Relaxed point defects in Cs3GaSe3 (P21/c)

Each is one defect in a periodic cell, named by the atoms that it adds and removes. Nearby atoms may have rearranged, and its site needn't be the most stable one. Unless it was free, the lattice is the bulk crystal's, which may come from another functional.

As in place of one Se atom (AsCs24Ga8Se23, charge +1), relaxed in r2SCAN+rVV10:
56
Lattice="6.5192 0 -8.9987 0 13.5722 0 10.4294 0 9.0094" pbc="T T T"
Se 6.469 2.113 -7.225
Ga 7.955 0.767 -5.915
Cs 9.24 4.165 -5.474
Cs 5.194 5.648 -5.536
Se 7.116 12.079 -5.404
Cs 4.322 1.625 -4.593
Cs 10.711 11.882 -4.356
Se 7.904 1.512 -3.534
Cs 9.688 7.859 -3.547
Cs 5.494 9.586 -3.538
Ga 7.076 12.827 -3.013
Se 3.275 4.401 -2.701
Se 11.588 4.593 -2.747
Se 6.658 6.432 -2.381
Se 13.359 12.744 -2.074
Se 4.868 12.768 -2.074
Se 8.564 11.498 -1.711
Ga 13.045 5.984 -1.453
Ga 4.53 5.954 -1.396
Cs 1.975 1.034 -1.044
Cs 10.441 1.179 -1.05
Se 12.09 8.205 -0.966
Cs 5.849 2.481 -0.749
Cs 14.259 2.515 -0.71
As 3.427 8.125 -0.735
Cs 0.82 4.758 -0.335
Cs 9.309 5.089 -0.155
Cs 15.681 8.582 0.025
Cs 7.667 8.709 0.194
Cs 11.185 11.084 0.743
Cs 2.713 11.189 0.768
Se 13.136 5.333 0.947
Se 5.043 5.27 0.985
Cs 15.05 12.486 1.103
Cs 6.57 12.559 1.117
Se 1.939 7.614 1.258
Ga 4.408 7.539 1.408
Ga 12.207 7.549 1.456
Se 8.449 2.171 1.779
Se 12.107 0.808 2.127
Se 3.647 0.842 2.178
Se 10.05 7.486 2.434
Se 13.678 8.932 2.766
Se 5.41 8.991 2.896
Ga 9.914 0.78 3.07
Cs 7.312 5.531 3.566
Se 9.04 12.111 3.571
Cs 11.169 4.152 3.673
Cs 6.334 1.718 4.475
Cs 12.582 11.851 4.581
Cs 7.847 9.366 5.365
Se 9.906 1.461 5.494
Cs 11.626 7.841 5.538
Ga 9.036 12.787 5.991
Se 8.734 6.022 6.652
Se 10.514 11.406 7.281
